Relaxed surfaces of Sr3RhC3N3 (P63/m)

Miller indices refer to the conventional cell with roughly a = 8.9 Å, c = 5.4 Å. A slab's termination, or an adsorbate's site, needn't be the most stable one. Unless it was free, the lattice is the bulk crystal's, which may come from another functional.

A (0001) slab (12 C, 12 N, 4 Rh and 12 Sr atoms), relaxed in r2SCAN:
40
Lattice="8.8762 0 0 -4.4381 7.687 0 0 0 23.5535" pbc="T T F"
C 3.344 0.999 7.639
C 6.339 2.397 7.639
C 3.631 4.291 7.639
N 2.462 0.141 7.702
N 7.523 2.062 7.702
N 3.329 5.484 7.702
Sr 1.134 2.599 7.81
Rh 4.438 2.562 7.811
Sr -2.754 5.406 7.81
Sr 1.621 7.37 7.81
Sr 3.055 0.524 10.4
N 1.095 2.201 10.427
Sr 6.895 2.384 10.4
C 0.702 3.364 10.408
Sr 3.364 4.779 10.4
Rh 0 5.125 10.359
C -1.875 5.397 10.408
N -3.079 5.638 10.427
C 1.174 6.613 10.408
N 1.984 7.535 10.427
N 2.454 0.152 13.127
C 3.265 1.074 13.145
N 7.517 2.049 13.127
C 6.313 2.29 13.145
C 3.736 4.323 13.145
N 3.343 5.486 13.127
Rh 4.438 2.562 13.194
Sr 1.074 2.908 13.153
Sr -2.457 5.303 13.153
Sr 1.383 7.163 13.153
Sr 2.817 0.317 15.744
Sr 7.193 2.281 15.744
Rh 0 5.125 15.742
Sr 3.304 5.088 15.744
N 1.109 2.203 15.852
C 0.807 3.396 15.915
C -1.901 5.29 15.915
N -3.085 5.625 15.852
C 1.094 6.688 15.915
N 1.976 7.546 15.852

A (10-10) slab (12 C, 12 N, 4 Rh and 12 Sr atoms), relaxed in r2SCAN:
40
Lattice="5.4356 0 0 0 8.8762 0 0 0 30.4158" pbc="T T F"
N 1.359 2.359 7.693
Sr 4.077 2.975 8.243
C 1.359 3.248 8.518
N 4.077 0.999 9.724
N 1.359 7.526 9.746
C 1.359 6.305 9.774
Sr 4.077 6.942 9.993
Rh 1.359 4.422 10.051
Sr 1.359 1.078 10.393
C 4.077 0.72 10.924
C 1.359 3.734 11.801
Sr 4.077 3.41 12.408
Rh 4.077 0.036 12.679
Sr 1.359 6.36 12.822
C 4.077 7.041 12.929
N 1.359 3.391 12.987
N 4.077 5.835 13.152
C 4.077 1.197 14.185
Sr 1.359 1.499 14.688
N 4.077 2.049 15.064
N 1.359 6.827 15.352
Sr 4.077 7.377 15.727
C 1.359 7.679 16.23
N 1.359 3.042 17.264
N 4.077 5.485 17.428
C 1.359 1.835 17.487
Sr 4.077 2.516 17.594
Rh 1.359 8.84 17.737
Sr 1.359 5.466 18.008
C 4.077 5.142 18.615
C 1.359 8.156 19.491
Sr 4.077 7.798 20.022
Sr 1.359 1.934 20.423
Rh 4.077 4.454 20.365
C 4.077 2.571 20.642
N 4.077 1.35 20.67
N 1.359 7.877 20.692
C 4.077 5.628 21.898
Sr 1.359 5.901 22.173
N 4.077 6.517 22.722

A (11-20) slab (18 C, 18 N, 6 Rh and 18 Sr atoms), relaxed in r2SCAN:
60
Lattice="5.4356 0 0 0 15.374 0 0 0 30.4141" pbc="T T F"
N 1.359 9.571 7.697
Sr 4.077 9.976 8.471
C 1.359 10.038 8.817
N 4.077 7.627 9.011
Sr 1.359 7.277 9.473
C 4.077 6.562 9.623
N 4.077 2.103 9.754
Sr 1.359 2.934 9.924
C 4.077 3.279 10.045
Rh 1.359 10.353 10.717
Rh 4.077 5.067 10.78
C 1.359 12.156 11.354
C 1.359 8.858 11.849
Sr 4.077 12.525 11.873
N 1.359 13.263 11.864
N 1.359 2.008 12.198
Sr 4.077 8.162 12.177
C 4.077 5.359 12.641
N 1.359 7.892 12.625
Sr 4.077 2.367 12.745
N 4.077 15.228 13.245
Sr 1.359 5.445 13.319
C 1.359 2.329 13.385
N 4.077 5.674 13.834
Sr 1.359 14.891 13.768
C 4.077 14.3 14.045
N 4.077 9.828 14.136
Sr 1.359 10.488 14.129
C 4.077 11.011 14.461
Rh 1.359 2.602 15.249
Rh 4.077 12.772 15.165
C 1.359 4.363 15.953
Sr 4.077 4.886 16.285
N 1.359 5.545 16.278
C 1.359 1.074 16.369
Sr 4.077 0.483 16.646
N 1.359 9.7 16.58
C 4.077 13.045 17.029
Sr 4.077 9.929 17.095
N 1.359 0.146 17.169
Sr 1.359 13.007 17.669
N 4.077 7.482 17.789
C 1.359 10.015 17.773
Sr 1.359 7.212 18.237
N 4.077 13.366 18.216
N 4.077 2.111 18.55
Sr 1.359 2.849 18.541
C 4.077 6.516 18.565
C 4.077 3.218 19.06
Rh 1.359 10.307 19.634
Rh 4.077 5.021 19.697
C 1.359 12.095 20.369
Sr 4.077 12.44 20.49
N 1.359 13.271 20.66
C 1.359 8.812 20.791
Sr 4.077 8.097 20.941
N 1.359 7.747 21.403
C 4.077 5.336 21.597
Sr 1.359 5.398 21.943
N 4.077 5.803 22.717

A (21-30) slab (24 C, 24 N, 8 Rh and 24 Sr atoms), relaxed in r2SCAN:
80
Lattice="5.4356 0 0 0 23.4841 0 0 0 29.3826" pbc="T T F"
N 1.359 18.464 7.767
N 4.077 10.758 8.219
Sr 1.359 11.519 8.57
Sr 4.077 18.727 8.62
N 4.077 16.315 8.705
C 4.077 11.84 8.764
Sr 1.359 15.881 9.042
C 1.359 18.72 8.954
C 4.077 15.138 9.062
Rh 4.077 13.428 9.865
N 1.359 9.992 10.52
Rh 1.359 18.663 10.879
N 4.077 2.115 11.248
Sr 4.077 10.335 11.187
N 4.077 7.815 11.353
Sr 1.359 2.934 11.518
C 4.077 3.272 11.614
C 4.077 6.646 11.713
Sr 1.359 7.325 11.701
C 1.359 10.155 11.739
C 4.077 13.345 11.749
C 1.359 16.961 11.664
Sr 4.077 16.195 11.854
C 1.359 20.282 11.902
N 1.359 15.844 12.201
Sr 1.359 13.309 12.399
Sr 4.077 20.543 12.47
Rh 4.077 4.947 12.578
N 1.359 21.238 12.658
N 4.077 13.441 12.978
Rh 1.359 10.09 13.625
N 1.359 1.818 13.699
N 4.077 17.465 14.09
Sr 4.077 1.951 14.177
Sr 1.359 18.115 14.221
C 4.077 4.875 14.444
C 1.359 8.38 14.427
N 4.077 22.885 14.358
Sr 4.077 7.707 14.527
C 1.359 11.657 14.696
C 4.077 18.537 14.686
C 1.359 1.835 14.939
Sr 1.359 22.487 14.855
N 1.359 7.309 15.025
C 4.077 21.814 14.956
Sr 1.359 4.759 15.206
Sr 4.077 12.079 15.161
N 1.359 12.729 15.293
N 4.077 4.892 15.684
Rh 4.077 20.104 15.758
N 1.359 16.753 16.405
N 4.077 8.956 16.724
Rh 1.359 1.763 16.805
Sr 1.359 9.651 16.913
Sr 4.077 16.885 16.983
N 4.077 14.35 17.182
C 4.077 9.912 17.48
Sr 1.359 13.998 17.529
C 1.359 16.849 17.634
C 4.077 20.038 17.643
C 1.359 0.064 17.67
C 4.077 13.233 17.719
Sr 4.077 22.869 17.681
C 1.359 3.438 17.769
Sr 4.077 3.776 17.864
N 1.359 22.379 18.03
N 1.359 4.595 18.134
Sr 1.359 19.859 18.195
Rh 4.077 11.531 18.503
N 4.077 20.201 18.863
Rh 1.359 16.766 19.517
Sr 4.077 14.313 20.341
C 1.359 15.056 20.321
C 4.077 11.473 20.429
C 1.359 18.354 20.618
N 1.359 13.879 20.678
Sr 1.359 11.467 20.762
Sr 4.077 18.675 20.813
N 1.359 19.436 21.163
N 4.077 11.73 21.615
